Relaxed structures from a DFT study of Cl on N's site in GaAl7N8 (Cm)

They can include metastable forms and reference structures, such as a clean host or a free molecule. Learned potentials proposed many of the starting structures, and made any amorphous part.

A periodic cell (Al56ClGa8N63, charge -1, atomic moments summing to 0.4 μB), relaxed in r2SCAN:
128
Lattice="-10.0192 -6.2314 0.0014 10.0192 -6.2314 -0.0014 -0.0004 -6.2314 10.7936" pbc="T T T"
Ga -0.181 -12.321 0.036
Al -0.144 -9.371 0.048
Al -2.367 -10.924 0.879
N -4.362 -7.784 0.94
Al -2.491 -7.797 0.91
N 0.637 -7.793 0.877
Al 2.55 -7.806 0.871
Al 7.52 -7.809 0.91
Al -7.502 -7.749 0.881
Al -6.567 -4.659 0.915
N -4.475 -4.711 0.916
Al -2.496 -4.676 0.893
Al 2.531 -4.673 0.892
N 5.667 -4.698 0.918
N 0.63 -4.623 0.91
N 0.625 -1.552 0.887
N 5.649 -7.747 0.967
Cl 1.407 -10.514 1.159
Al 0.035 -13.976 2.662
Al -0.158 -10.845 2.688
Al 0.024 -7.854 2.661
N -6.899 -7.769 2.689
Al -5 -7.787 2.7
N -1.877 -7.812 2.694
N 3.117 -7.809 2.69
Al 5.009 -7.805 2.711
N 8.153 -7.783 2.694
N -1.899 -4.672 2.686
Al 0.025 -4.669 2.684
N 3.125 -4.682 2.691
Al 5.042 -4.683 2.68
N -2.026 -10.922 2.776
N 3.369 -10.931 2.829
Al -4.814 -4.686 2.836
N 0.634 -3.099 3.544
Al -2.523 -12.491 3.613
N 0.607 -12.408 3.564
Al 2.527 -12.435 3.579
N 0.647 -9.359 3.614
Al 2.549 -9.383 3.586
Al -7.483 -9.344 3.577
N -4.44 -9.342 3.597
Al -2.545 -9.341 3.602
N 5.692 -9.314 3.626
Al 7.577 -9.325 3.598
N -4.289 -6.284 3.586
Al -2.412 -6.261 3.603
N 5.609 -6.253 3.564
N 0.592 -6.241 3.578
Al 2.501 -6.244 3.573
N -1.886 -12.474 5.395
Al 0.024 -12.454 5.373
N 3.066 -12.469 5.392
N -6.91 -9.352 5.39
Al -5.005 -9.352 5.388
N 8.099 -9.351 5.395
Ga -9.989 -9.347 5.394
N -1.951 -9.345 5.392
Ga 0.008 -9.336 5.409
N 3.137 -9.341 5.401
Al 5.038 -9.342 5.401
Ga -5 -6.241 5.39
N -1.864 -6.234 5.399
Al 0.04 -6.233 5.397
N 3.052 -6.232 5.385
Ga 5.003 -6.237 5.39
Al -2.473 -14.021 6.297
N 0.628 -13.981 6.313
Al 2.514 -14.026 6.29
Al -7.502 -10.904 6.307
N -4.38 -10.878 6.3
Al -2.482 -10.913 6.285
N 0.632 -10.938 6.311
Al 2.52 -10.898 6.289
N 5.645 -10.878 6.301
Al 7.545 -10.913 6.291
N -4.38 -7.828 6.299
Al -2.482 -7.789 6.288
N 0.635 -7.753 6.327
Al 2.518 -7.793 6.299
N 5.649 -7.819 6.311
N 0.628 -4.701 6.333
Al 0.01 -17.147 8.137
N -1.865 -14.028 8.077
Al 0.036 -14.038 8.107
N 3.113 -14.034 8.075
N -6.874 -10.904 8.095
Al -4.975 -10.909 8.077
N -1.855 -10.918 8.073
Al 0.04 -10.91 8.086
N 3.103 -10.897 8.084
Al 4.995 -10.904 8.07
N 8.119 -10.916 8.085
Al -5.012 -7.795 8.059
N -1.868 -7.784 8.063
Al 0.03 -7.765 8.107
N 3.122 -7.781 8.091
Al 5.014 -7.795 8.072
Al -2.521 -15.577 8.947
N -4.349 -12.474 8.94
N 0.643 -12.464 8.949
N 5.561 -12.47 8.941
Al 7.461 -12.487 8.933
N 5.609 -9.351 8.924
N -4.296 -9.344 8.876
N 0.61 -15.589 9.041
Al 2.525 -15.586 9
Al -7.488 -12.452 9.017
Al -2.456 -12.472 8.958
Al 2.547 -12.467 8.992
Al -2.416 -9.345 8.952
N 0.6 -9.345 8.987
Al 2.509 -9.337 8.986
N 0.648 -6.234 8.969
N -2.015 -15.521 10.722
N 3.293 -15.503 10.702
Al -4.871 -12.571 10.719
N 7.853 -12.565 10.705
Ga -4.835 -9.22 10.688
N -6.742 -12.502 10.756
N -1.966 -12.455 10.784
N 3.148 -12.454 10.787
Ga 0.018 -12.449 10.786
Al 5.082 -12.444 10.787
N -1.906 -9.368 10.787
Ga 5.032 -9.372 10.791
Al 0.024 -9.317 10.792
N 3.066 -9.335 10.786

A periodic cell (Al56ClGa8N63, charge +1, atomic moments summing to 0.6 μB), relaxed in r2SCAN:
128
Lattice="-10.0192 -6.2314 0.0014 10.0192 -6.2314 -0.0014 -0.0004 -6.2314 10.7936" pbc="T T T"
N -1.979 -6.232 0.004
N 3.099 -6.228 0.003
Al 5.006 -6.22 0.002
N 7.98 -6.219 0.003
N -1.958 -3.142 0.015
Cl 0.66 -10.956 0.882
Al -2.521 -10.896 0.914
Al 3.039 -10.919 0.904
Al -7.483 -7.794 0.92
N -4.388 -7.777 0.937
Al -2.516 -7.785 0.925
N 0.613 -7.794 0.92
Al 2.517 -7.779 0.904
Al 7.484 -7.802 0.919
N 5.605 -7.743 0.939
N -4.486 -4.712 0.93
Al -2.542 -4.678 0.916
Al 2.494 -4.67 0.903
N 5.615 -4.7 0.932
N 0.6 -4.624 0.922
N 0.675 -1.628 1.001
Al -0.002 -14.028 2.721
N -1.922 -10.902 2.722
N 3.157 -10.912 2.741
N -6.896 -7.783 2.718
Al -5.006 -7.79 2.714
N -1.897 -7.799 2.705
Al -0.003 -7.785 2.707
N 3.095 -7.79 2.7
Al 4.994 -7.788 2.712
N 8.117 -7.788 2.701
N -1.922 -4.67 2.7
Al -0.011 -4.666 2.698
N 3.097 -4.677 2.698
Al 4.994 -4.674 2.706
Al -4.955 -4.681 2.769
Al -0.103 -10.907 3.008
Al -2.523 -12.484 3.611
N 0.599 -12.476 3.64
Al 2.511 -12.472 3.61
N -4.426 -9.351 3.602
Al -7.505 -9.349 3.603
Al -2.54 -9.332 3.608
N 0.63 -9.335 3.583
Al 2.532 -9.344 3.61
N 5.61 -9.335 3.609
Al 7.512 -9.341 3.602
N -4.362 -6.247 3.577
Al -2.473 -6.235 3.61
N 0.582 -6.231 3.595
Al 2.487 -6.228 3.596
N 5.615 -6.233 3.563
N 0.617 -3.12 3.569
N -1.902 -12.464 5.399
Al 0.002 -12.488 5.437
N 3.055 -12.463 5.403
Ga 5.005 -12.466 5.404
N -6.917 -9.353 5.402
Al -5.016 -9.352 5.4
N -1.955 -9.353 5.392
Ga -0.005 -9.329 5.443
N 3.107 -9.347 5.404
Al 5.013 -9.347 5.408
N 8.061 -9.346 5.399
N -1.898 -6.233 5.404
Al 0.007 -6.232 5.407
N 3.044 -6.238 5.396
Ga 4.995 -6.232 5.403
Ga -0.006 -3.127 5.396
Al -2.506 -14.018 6.303
N 0.626 -14.003 6.316
Al 2.518 -14.029 6.303
Al -7.512 -10.906 6.305
N -4.391 -10.874 6.314
Al -2.503 -10.909 6.307
N 0.612 -10.947 6.312
Al 2.508 -10.903 6.306
N 5.627 -10.874 6.319
Al 7.518 -10.91 6.3
N -4.404 -7.826 6.311
Al -2.513 -7.789 6.29
N 0.611 -7.755 6.336
Al 2.504 -7.794 6.315
N 5.626 -7.822 6.316
N 0.615 -4.702 6.318
N -1.89 -14.024 8.097
Al 0.005 -14.006 8.064
N 3.112 -14.026 8.097
N -6.888 -10.894 8.095
Al -4.995 -10.904 8.088
N -1.888 -10.913 8.096
Al 0.012 -10.922 8.091
N 3.118 -10.914 8.092
Al 5.005 -10.907 8.09
N 8.118 -10.912 8.1
Al -5.01 -7.792 8.084
N -1.926 -7.784 8.07
Al -0.008 -7.813 8.127
N 3.126 -7.799 8.098
Al 5.016 -7.795 8.088
Al -0.001 -4.671 8.087
N -4.371 -9.346 8.937
N 0.688 -6.193 8.889
Al -2.514 -15.584 8.971
N 0.602 -15.557 8.966
Al 2.515 -15.58 8.977
Al -7.467 -12.46 8.982
N -4.395 -12.467 8.974
Al -2.5 -12.465 8.98
N 0.619 -12.478 8.961
Al 2.522 -12.465 8.992
N 5.575 -12.466 8.99
Al 7.464 -12.466 8.969
N 0.63 -9.402 8.97
Al 2.512 -9.361 8.983
N 5.627 -9.351 8.954
Al -2.477 -9.343 8.984
Ga -0.226 -6.8 10.468
Al -0.098 -15.325 10.641
N -1.922 -15.566 10.79
N 3.092 -15.559 10.776
N -6.842 -12.502 10.776
Al -4.944 -12.519 10.762
Ga -0.016 -12.41 10.791
N 3.059 -9.351 10.79
Ga 4.999 -9.356 10.79
Ga -4.955 -9.298 10.756
Al -0.019 -9.331 10.767

A periodic cell (Al28ClGa4N31), relaxed in r2SCAN:
64
Lattice="-5.0094 -6.2314 -5.3961 5.0094 -6.2314 5.3961 -5.0098 -6.2314 5.3975" pbc="T T T"
Al -4.994 -7.792 -2.678
Al -7.508 -9.354 -1.831
N -4.381 -9.349 -1.821
Al -2.509 -9.349 -1.829
Al -2.508 -6.244 -1.78
Al -2.483 -3.116 -1.798
N -4.418 -6.249 -1.725
N -2.142 -12.403 0.008
N -6.944 -9.332 -0.036
Ga -4.981 -9.28 -0.013
N -1.955 -9.324 0.004
N -1.966 -6.247 0.017
Ga -0.019 -6.165 0
N -1.976 -3.186 0.014
Al -5.025 -6.252 0.079
Cl 0.64 -10.971 0.853
Al -6.991 -10.922 0.892
N -4.508 -10.925 0.921
Al -2.565 -10.876 0.919
N 0.588 -7.795 0.885
Al -2.532 -4.698 0.926
N 0.605 -4.595 0.886
N -4.422 -7.762 0.989
Al -2.544 -7.771 0.95
N 0.728 -1.613 1.05
N -6.871 -14.011 2.73
Al -4.995 -13.999 2.666
N -1.887 -14.024 2.689
N -6.874 -10.928 2.733
Al -4.966 -10.932 2.748
N -1.906 -10.91 2.704
N -1.876 -7.8 2.704
Al 0.007 -7.792 2.676
N -1.867 -4.655 2.692
Al 0.012 -4.646 2.664
Al -5.054 -7.807 2.824
Al -0.087 -10.923 2.98
N 0.589 -6.225 3.528
N -4.277 -6.145 3.469
N -4.412 -15.548 3.563
N -4.374 -12.488 3.566
Al -2.496 -12.486 3.593
N -4.344 -9.431 3.557
Al -2.502 -9.336 3.603
N 0.622 -9.343 3.559
Al -2.445 -6.215 3.593
Al 2.48 -6.243 3.555
Ga -5.306 -6.915 4.998
Al -5.135 -15.335 5.237
Al -5.043 -9.25 5.34
Al 0.114 -6.271 5.34
N -1.917 -12.46 5.39
N -1.928 -9.344 5.393
Ga 0.006 -9.345 5.418
N -1.797 -6.269 5.378
Al -2.53 -14.022 6.263
Al -2.517 -10.889 6.287
N 0.587 -10.934 6.316
Al -2.459 -7.781 6.318
N 0.627 -7.774 6.313
Al 2.511 -7.813 6.278
N -1.98 -14.044 8.025
N -1.901 -10.905 8.088
Al 0.003 -10.898 8.092

A periodic cell (Al28ClGa4N31), relaxed in r2SCAN:
64
Lattice="-5.0094 -6.2314 -5.3961 5.0094 -6.2314 5.3961 -5.0098 -6.2314 5.3975" pbc="T T T"
Al -4.963 -7.791 -2.718
N -4.36 -9.353 -1.846
Al -2.486 -9.355 -1.829
Al -7.497 -9.334 -1.829
N -4.414 -6.238 -1.76
Al -2.498 -6.232 -1.784
Al -2.474 -3.11 -1.794
Ga -4.985 -9.216 -0.063
N -2.702 -12.336 0.026
N -6.932 -9.317 -0.039
N -1.952 -9.322 0.013
Al -5.005 -6.23 0.045
N -1.942 -6.225 0.015
Ga 0.003 -6.198 0.012
N -1.91 -3.134 0.009
Al 0.016 -3.085 0.04
Cl 0.677 -10.985 0.867
Al -6.743 -10.921 0.898
Al -2.676 -10.812 0.949
N 0.608 -7.825 0.889
N -4.386 -7.732 0.938
Al -2.513 -7.748 0.938
Al -2.501 -4.665 0.918
N 0.638 -4.637 0.9
N -4.656 -10.807 1
N 0.81 -1.68 1.011
N -6.863 -14.007 2.75
Al -4.988 -14.005 2.69
N -1.859 -14.004 2.677
N -1.943 -10.88 2.71
Al -5.006 -7.764 2.718
N -1.871 -7.815 2.693
Al 0.003 -7.803 2.671
Al 0.014 -4.663 2.666
N -1.862 -4.633 2.689
N -6.874 -10.914 2.762
Al -4.986 -10.876 2.84
Al -0.104 -10.906 2.963
N -4.213 -6.21 3.443
N 0.562 -6.239 3.455
N -4.4 -15.565 3.58
N -4.359 -12.467 3.574
Al -2.482 -12.481 3.596
N -4.393 -9.317 3.635
Al -2.514 -9.304 3.63
N 0.635 -9.344 3.561
Al -2.369 -6.217 3.606
Al 2.475 -6.229 3.587
Ga -5.196 -6.779 5.089
Al -5.122 -15.371 5.252
N -1.895 -12.467 5.396
N -1.91 -9.369 5.393
Ga 0.016 -9.354 5.426
N -1.705 -6.275 5.374
Al 0.322 -6.261 5.358
Al -2.508 -14.028 6.285
Al -2.483 -10.904 6.305
N 0.624 -10.942 6.31
Al -2.37 -7.776 6.309
Al 2.52 -7.754 6.263
N 0.61 -7.843 6.362
N -1.915 -14.027 8.063
N -1.86 -10.914 8.101
Al 0.047 -10.922 8.096

A periodic cell (Al56ClGa8N63), relaxed in r2SCAN:
128
Lattice="-10.0192 -6.2314 0.0014 10.0192 -6.2314 -0.0014 -0.0004 -6.2314 10.7936" pbc="T T T"
N -1.981 -6.229 0.001
N 3.098 -6.211 0.004
Al 5.022 -6.205 0.003
N 7.929 -6.178 0.016
N -2.015 -3.164 0.024
Cl 0.645 -10.97 0.871
Al -2.531 -10.876 0.917
Al 3.013 -10.912 0.902
Al -7.488 -7.782 0.929
N -4.383 -7.765 0.938
Al -2.514 -7.774 0.922
N 0.609 -7.778 0.923
Al 2.515 -7.762 0.904
Al 7.49 -7.786 0.902
N 5.597 -7.738 0.94
N -4.507 -4.715 0.937
Al -2.558 -4.684 0.919
N 5.604 -4.675 0.94
N 0.583 -4.587 0.904
Al 2.477 -4.645 0.894
N 0.71 -1.609 1.054
Al 0 -14.017 2.72
N -1.928 -10.886 2.725
N 3.144 -10.901 2.742
N -6.878 -7.772 2.728
Al -5 -7.781 2.717
N -1.901 -7.79 2.705
Al -0.006 -7.769 2.71
N 3.089 -7.778 2.705
Al 4.989 -7.777 2.709
N 8.112 -7.78 2.702
N -1.928 -4.663 2.701
N 3.083 -4.665 2.697
Al 4.978 -4.662 2.704
Al -0.015 -4.645 2.684
Al 5.051 -10.901 2.769
Al -0.104 -10.896 2.996
Al -2.529 -12.473 3.602
N 0.591 -12.461 3.644
Al 2.501 -12.467 3.606
Al -7.518 -9.334 3.598
N -4.429 -9.346 3.601
Al -2.544 -9.325 3.608
N 0.621 -9.322 3.587
Al 2.521 -9.331 3.613
N 5.601 -9.325 3.611
Al 7.506 -9.331 3.597
N -4.365 -6.232 3.575
Al -2.476 -6.223 3.608
N 0.569 -6.214 3.6
Al 2.472 -6.214 3.597
N 5.606 -6.221 3.562
N 0.607 -3.111 3.579
N -1.912 -12.46 5.395
Al -0.006 -12.478 5.429
N 3.047 -12.454 5.399
Ga 4.995 -12.455 5.4
N -6.926 -9.346 5.397
Al -5.027 -9.346 5.395
N -1.963 -9.345 5.386
N 3.098 -9.335 5.407
Al 5.005 -9.335 5.411
N 8.054 -9.339 5.396
Ga 10.006 -9.349 5.394
N -1.907 -6.224 5.396
Al -0.001 -6.227 5.423
N 3.032 -6.228 5.398
Ga 4.982 -6.225 5.402
Ga -0.012 -9.309 5.457
Al -2.511 -14.014 6.301
N 0.618 -13.99 6.313
Al 2.512 -14.022 6.301
Al -7.523 -10.895 6.311
N -4.395 -10.867 6.308
Al -2.506 -10.9 6.301
N 0.608 -10.944 6.298
Al 2.502 -10.895 6.307
N 5.625 -10.864 6.313
Al 7.517 -10.905 6.301
N -4.423 -7.818 6.295
Al -2.531 -7.78 6.277
Al 2.482 -7.782 6.329
N 5.622 -7.811 6.317
N 0.606 -4.684 6.311
N 0.593 -7.746 6.363
N -1.972 -7.786 8.037
Al 0.005 -17.128 8.088
N -1.896 -14.018 8.094
Al 0.002 -14.001 8.064
N 3.11 -14.016 8.094
N -6.872 -10.876 8.091
Al -4.991 -10.894 8.086
N -1.891 -10.906 8.088
Al 0.015 -10.93 8.079
N 3.133 -10.914 8.082
Al 5.012 -10.904 8.089
N 8.117 -10.904 8.096
Al -5.008 -7.783 8.08
N 3.133 -7.792 8.099
Al 5.013 -7.788 8.09
Al -0.036 -7.807 8.209
N 0.663 -9.449 8.928
N -4.382 -9.338 8.936
N 0.724 -6.139 8.872
Al -2.51 -15.582 8.974
Al 2.513 -15.571 8.976
N 0.599 -15.542 8.966
N -4.392 -12.46 8.974
Al -2.499 -12.453 8.977
N 0.619 -12.481 8.956
Al 2.525 -12.454 8.992
N 5.575 -12.459 8.985
Al 7.474 -12.468 8.977
Al -7.469 -12.444 8.979
Al 2.515 -9.362 8.975
Al -2.484 -9.33 8.986
N 5.631 -9.344 8.953
Ga -0.285 -6.909 10.4
Al -0.09 -15.324 10.649
Al -0.047 -9.248 10.714
N -1.919 -15.548 10.791
N 3.083 -15.549 10.78
N -6.839 -12.492 10.776
Al -4.953 -12.513 10.76
Ga -0.016 -12.382 10.788
Ga -4.954 -9.293 10.759
N 3.064 -9.334 10.783
Ga 4.993 -9.341 10.789

A periodic cell (Al28ClGa4N31, charge -2), relaxed in r2SCAN:
64
Lattice="-5.0094 -6.2314 -5.3961 5.0094 -6.2314 5.3961 -5.0098 -6.2314 5.3975" pbc="T T T"
Al -5.032 -7.727 -2.748
N -4.383 -9.318 -1.941
Al -2.517 -9.331 -1.879
Al -7.515 -9.355 -1.788
N -4.365 -6.28 -1.78
Al -2.479 -6.217 -1.788
Al -2.411 -3.11 -1.803
Ga -0.305 -12.282 -0.091
Al -0.171 -9.41 -0.08
N -6.828 -9.31 -0.051
Ga -4.891 -9.213 -0.093
N -2.056 -9.289 -0.04
N -1.927 -6.225 0.007
N -1.853 -3.143 0.011
Al -2.449 -10.96 0.808
N 0.556 -7.883 0.842
Al -6.666 -10.913 0.905
N -4.544 -10.917 0.894
N -4.406 -7.677 0.897
Al -2.541 -7.736 0.909
Al -2.463 -4.679 0.939
N 0.58 -4.637 0.887
N 0.512 -1.419 0.872
Cl 1.123 -10.676 1.251
Al -0.005 -7.799 2.634
Al -5.034 -14.065 2.678
N -6.922 -13.992 2.695
N -1.922 -14.038 2.681
N -1.976 -10.906 2.65
Al -4.983 -7.769 2.67
N -1.9 -7.804 2.685
N -1.883 -4.663 2.734
Al -0.022 -4.652 2.655
N -6.712 -10.929 2.802
Al -4.857 -10.912 2.78
Al -0.164 -10.826 3.319
N 0.546 -6.219 3.44
N -4.356 -12.523 3.541
N 0.761 -9.189 3.533
Al 2.416 -6.273 3.478
N -4.415 -15.588 3.627
Al -2.491 -12.494 3.595
N -4.397 -9.311 3.579
Al -2.516 -9.324 3.625
N -4.349 -6.287 3.582
Al -2.458 -6.238 3.629
Al 0.256 -6.385 5.318
N 2.518 -6.38 5.314
Ga -5.004 -12.48 5.377
N -1.99 -12.502 5.419
Al -0.051 -12.298 5.409
Ga -0.157 -9.598 5.357
Al -4.952 -9.274 5.396
N -1.738 -6.268 5.366
N -2.205 -9.258 5.467
Al -2.531 -14.08 6.279
Al -2.539 -10.896 6.273
N 0.516 -7.958 6.328
Al 2.389 -7.923 6.298
Al -2.571 -7.67 6.298
N 0.728 -10.996 6.515
N -1.857 -14.024 8.046
N -1.906 -10.92 8.082
Al 0.017 -10.952 8.189

A periodic cell (Al28ClGa4N31, charge -1, atomic moments summing to 0.4 μB), relaxed in r2SCAN:
64
Lattice="-5.0094 -6.2314 -5.3961 5.0094 -6.2314 5.3961 -5.0098 -6.2314 5.3975" pbc="T T T"
Al -5.029 -7.701 -2.79
N -4.396 -9.313 -1.964
Al -2.536 -9.329 -1.885
Al -2.496 -6.21 -1.798
Al -2.515 -3.16 -1.823
N -4.414 -6.237 -1.743
Al -0.187 -9.41 -0.15
N -6.77 -9.269 -0.102
Ga -4.853 -9.204 -0.114
N -2.084 -9.275 -0.038
N -1.979 -6.21 0.009
Ga -0.039 -6.235 -0.001
N -1.936 -3.123 -0.007
Al -0.023 -3.05 -0.005
Ga -0.318 -12.203 0.078
N 0.537 -7.868 0.844
N 0.591 -1.503 0.849
Al -6.597 -10.888 0.892
N -4.538 -10.901 0.907
Al -2.452 -10.928 0.866
Al -2.542 -7.733 0.927
Al -2.547 -4.662 0.904
N 0.576 -4.619 0.872
N -4.407 -7.702 0.959
Al -0.043 -7.834 2.647
Al -0.046 -4.658 2.639
N -6.929 -13.99 2.682
Al -5.037 -14.015 2.684
N -1.917 -14.008 2.664
Al -0.193 -11.022 2.747
Al -5.043 -7.762 2.725
N -1.926 -7.781 2.697
N -1.933 -4.662 2.686
N -6.713 -10.933 2.807
Al -4.853 -10.894 2.814
N -2.086 -10.869 2.756
N 0.541 -6.241 3.445
Al 2.419 -6.253 3.481
Al -2.496 -15.564 3.576
N -4.405 -15.548 3.556
N -4.379 -12.509 3.578
Al -2.524 -12.499 3.608
N 0.545 -9.398 3.567
N -4.425 -9.286 3.618
Al -2.557 -9.282 3.626
N -4.403 -6.245 3.585
Al -2.509 -6.214 3.628
Al 0.225 -6.32 5.302
N 2.615 -6.314 5.303
N -1.935 -12.461 5.4
Al -0.026 -12.443 5.436
Ga -0.063 -9.372 5.405
N -2.001 -9.324 5.409
N -1.739 -6.256 5.354
Al -2.532 -14.068 6.251
Al -2.545 -10.892 6.277
N 0.573 -10.931 6.348
N 0.564 -7.83 6.336
Al 2.431 -7.846 6.295
Al -2.523 -7.713 6.267
Cl -3.714 -16.709 6.566
N -1.946 -14.054 8.053
N -1.932 -10.908 8.066
Al -0.022 -10.921 8.162

A periodic cell (Al56ClGa8N63, charge -1, atomic moments summing to 0.4 μB), relaxed in r2SCAN:
128
Lattice="-10.0192 -6.2314 0.0014 10.0192 -6.2314 -0.0014 -0.0004 -6.2314 10.7936" pbc="T T T"
Ga -0.225 -12.2 0.096
Al -2.449 -10.946 0.881
Al -7.534 -7.763 0.881
N -4.375 -7.783 0.936
Al -2.498 -7.793 0.913
N 0.564 -7.828 0.853
Al 2.503 -7.821 0.861
Al 7.507 -7.806 0.91
Al -6.666 -4.669 0.908
N -4.504 -4.715 0.912
Al -2.521 -4.674 0.891
Al 2.503 -4.68 0.888
N 5.626 -4.701 0.923
N 0.604 -4.636 0.905
N 0.619 -1.575 0.878
N 5.624 -7.756 0.959
Cl 1.312 -10.335 1.265
Al 0.014 -13.966 2.637
N -6.905 -7.787 2.686
Al -5.013 -7.795 2.698
N -1.888 -7.812 2.696
Al 0.009 -7.829 2.678
N 3.078 -7.821 2.683
Al 4.981 -7.81 2.705
N 8.126 -7.784 2.697
N -1.923 -4.674 2.684
Al 0.002 -4.668 2.68
N 3.099 -4.688 2.688
Al 5.007 -4.68 2.687
Al -0.155 -11.044 2.757
N -2.018 -10.895 2.756
N 3.325 -10.949 2.811
Al -4.851 -4.691 2.819
N 0.607 -3.105 3.536
Al -2.546 -12.484 3.602
N 0.64 -12.482 3.644
Al 2.537 -12.469 3.598
Al -7.514 -9.35 3.576
N 0.568 -9.399 3.598
Al 2.499 -9.398 3.577
N -4.449 -9.347 3.596
Al -2.553 -9.335 3.609
N 5.66 -9.322 3.62
Al 7.552 -9.326 3.599
N -4.311 -6.283 3.582
Al -2.435 -6.26 3.602
N 5.588 -6.252 3.558
N 0.575 -6.243 3.58
Al 2.482 -6.248 3.572
N -1.905 -12.473 5.39
Al 0.01 -12.473 5.405
N 3.071 -12.472 5.402
N -6.926 -9.359 5.387
Al -5.021 -9.356 5.387
N 3.104 -9.35 5.386
N 8.08 -9.351 5.394
N -1.975 -9.35 5.399
Ga -0.022 -9.347 5.41
Al 5.011 -9.347 5.395
Ga -5.003 -6.244 5.397
N -1.885 -6.236 5.398
Al 0.019 -6.236 5.404
N 3.031 -6.242 5.381
Ga 4.98 -6.241 5.39
Ga 0.014 -3.126 5.388
Al -2.494 -14.026 6.296
N 0.621 -13.991 6.304
Al 2.507 -14.031 6.288
Al -7.526 -10.913 6.305
N -4.397 -10.885 6.296
Al -2.503 -10.915 6.288
N 0.614 -10.944 6.316
Al 2.504 -10.906 6.291
N 5.631 -10.874 6.301
Al 7.532 -10.911 6.293
N -4.388 -7.834 6.297
Al -2.495 -7.791 6.294
N 0.612 -7.766 6.319
Al 2.495 -7.802 6.298
N 5.628 -7.825 6.308
N 0.607 -4.71 6.333
N -1.88 -14.033 8.084
Al 0.026 -14.014 8.072
N 3.122 -14.023 8.066
N -6.88 -10.914 8.085
Al -4.989 -10.916 8.072
N -1.875 -10.922 8.075
Al 0.022 -10.909 8.088
N 3.097 -10.898 8.084
Al 4.99 -10.906 8.073
N 8.103 -10.914 8.085
Al -5.012 -7.793 8.057
N -1.884 -7.786 8.068
Al 0.018 -7.769 8.11
N 3.117 -7.798 8.086
Al 5.003 -7.801 8.074
Al 0.001 -17.168 8.167
N 0.651 -15.547 8.928
N -4.37 -12.478 8.946
N 0.629 -12.462 8.946
N 5.553 -12.47 8.945
Al 7.459 -12.483 8.939
N 5.61 -9.352 8.936
N -4.318 -9.35 8.879
Al -2.526 -15.589 8.968
Al 2.541 -15.581 8.961
Al -7.509 -12.465 9.004
Al -2.478 -12.474 8.961
Al 2.535 -12.469 8.987
N 0.584 -9.354 8.982
Al -2.436 -9.346 8.956
Al 2.49 -9.344 8.986
N 0.655 -6.261 8.953
Al -0.125 -15.639 10.628
N 3.252 -15.525 10.693
Al -4.907 -12.565 10.725
N 7.825 -12.55 10.715
Ga -4.867 -9.24 10.694
N -1.992 -15.541 10.77
N -6.79 -12.498 10.762
N -1.991 -12.454 10.782
Ga -0.011 -12.454 10.779
N 3.117 -12.47 10.788
Al 5.055 -12.457 10.786
N -1.926 -9.367 10.788
Ga 5.009 -9.368 10.791
Al 0.01 -9.315 10.788
N 3.054 -9.345 10.783

A periodic cell (Al28ClGa4N31, charge -1, atomic moments summing to 0.5 μB), relaxed in r2SCAN:
64
Lattice="-5.0094 -6.2314 -5.3961 5.0094 -6.2314 5.3961 -5.0098 -6.2314 5.3975" pbc="T T T"
Al -5.021 -7.732 -2.753
N -4.39 -9.317 -1.931
Al -2.524 -9.326 -1.867
N -4.372 -6.275 -1.77
Al -2.478 -6.221 -1.783
Al -2.462 -3.112 -1.787
Ga -0.283 -12.254 -0.111
Al -0.174 -9.418 -0.088
N -6.84 -9.306 -0.051
Ga -4.904 -9.217 -0.091
N -2.058 -9.286 -0.031
N -1.95 -6.21 0.019
Ga -0.01 -6.228 0.006
N -1.892 -3.121 0.02
Al -2.479 -10.934 0.831
Al -6.702 -10.9 0.923
N -4.537 -10.906 0.909
N 0.543 -7.867 0.862
N -4.412 -7.688 0.913
Al -2.541 -7.735 0.915
Al -2.504 -4.66 0.925
N 0.584 -4.606 0.892
N 0.541 -1.432 0.864
Cl 1.124 -10.568 1.335
N -6.92 -13.993 2.691
Al -5.029 -14.024 2.711
N -1.907 -14.014 2.689
N -1.975 -10.887 2.673
Al -5.017 -7.775 2.679
N -1.913 -7.787 2.693
Al -0.027 -7.789 2.658
N -1.912 -4.653 2.714
Al -0.036 -4.644 2.658
N -6.726 -10.921 2.82
Al -4.873 -10.901 2.801
Al -0.165 -10.859 3.255
N -4.371 -6.269 3.53
Al 2.417 -6.257 3.492
N 0.543 -6.21 3.471
N -4.415 -15.569 3.611
Al -2.508 -15.569 3.601
N -4.358 -12.497 3.579
Al -2.495 -12.483 3.611
N -4.407 -9.3 3.603
Al -2.536 -9.302 3.612
N 0.658 -9.213 3.646
Al -2.487 -6.221 3.618
Al 0.196 -6.331 5.329
N 2.637 -6.34 5.315
N -1.969 -12.481 5.426
Al -0.046 -12.368 5.415
Ga -0.099 -9.423 5.437
Al -5.002 -9.264 5.401
N -2.069 -9.288 5.433
N -1.769 -6.25 5.366
Al -2.545 -14.068 6.277
Al -2.539 -10.889 6.285
Al 2.424 -7.862 6.311
Al -2.554 -7.688 6.288
N 0.642 -10.933 6.418
N 0.553 -7.845 6.365
N -1.906 -14.036 8.056
N -1.915 -10.908 8.083
Al 0 -10.925 8.161
